Relaxed point defects in Ga2SiTe (I-42d)

Each is one defect in a periodic cell, named by the atoms that it adds and removes. Nearby atoms may have rearranged, and its site needn't be the most stable one. Unless it was free, the lattice is the bulk crystal's, which may come from another functional.

One Te vacancy (Ga32Si16Te15), relaxed in r2SCAN+rVV10:
63
Lattice="-11.7676 0 0 0 -11.7676 0 17.6514 17.6514 11.7838" pbc="T T T"
Si -0.008 -11.731 0.009
Te -8.853 -8.84 0.012
Te -2.967 -8.818 0.004
Si 0.022 -5.989 0.046
Te -2.97 -2.949 0.02
Ga -7.081 -1.469 1.422
Ga -7.089 -7.362 1.463
Ga -4.737 -4.433 1.476
Ga 1.173 -4.429 1.466
Ga -1.218 -1.429 1.46
Ga -4.706 1.473 1.48
Ga 1.125 1.486 1.544
Ga -1.158 -7.495 1.593
Te -2.936 -5.879 2.939
Si -5.95 -2.955 2.919
Si -0.052 -2.935 2.909
Si -5.892 2.95 2.944
Te 2.899 -5.92 2.963
Te -2.955 0.008 2.968
Te 2.936 0.005 2.959
Si -0.114 2.731 3.187
Ga 1.603 -1.926 4.265
Ga -1.505 -4.088 4.424
Ga 4.383 -4.147 4.422
Ga -4.441 -1.794 4.351
Ga 4.437 1.763 4.443
Ga -4.372 4.096 4.4
Ga 1.391 4.101 4.449
Ga -1.365 1.287 4.872
Si -2.892 -2.782 5.872
Te 5.907 0.024 5.893
Si -2.923 2.894 5.886
Si 2.958 2.989 5.877
Te -0.016 5.923 5.899
Te 5.948 5.919 5.896
Si 2.931 8.823 5.943
Ga 10.053 -0.813 6.741
Ga 9.965 4.433 7.326
Ga 4.148 10.342 7.338
Ga 7.588 1.588 7.443
Ga 4.128 4.486 7.369
Ga 1.68 7.426 7.436
Ga 7.726 7.482 7.372
Ga 1.949 1.654 7.551
Te 11.649 8.99 8.684
Si 8.861 11.797 8.728
Te 11.757 2.96 8.829
Si 2.917 5.933 8.839
Si 8.834 5.924 8.823
Te 5.876 8.849 8.83
Te 5.808 2.977 8.913
Si 2.929 11.721 8.873
Ga 10.335 7.14 10.248
Ga 13.248 4.719 10.315
Ga 7.347 4.76 10.308
Ga 4.398 7.088 10.32
Ga 13.162 10.541 10.284
Ga 7.413 10.598 10.254
Ga 10.276 12.937 10.28
Ga 4.395 12.902 10.391
Si 11.761 5.919 11.758
Si 11.739 11.763 11.771
Te 8.796 14.714 11.754
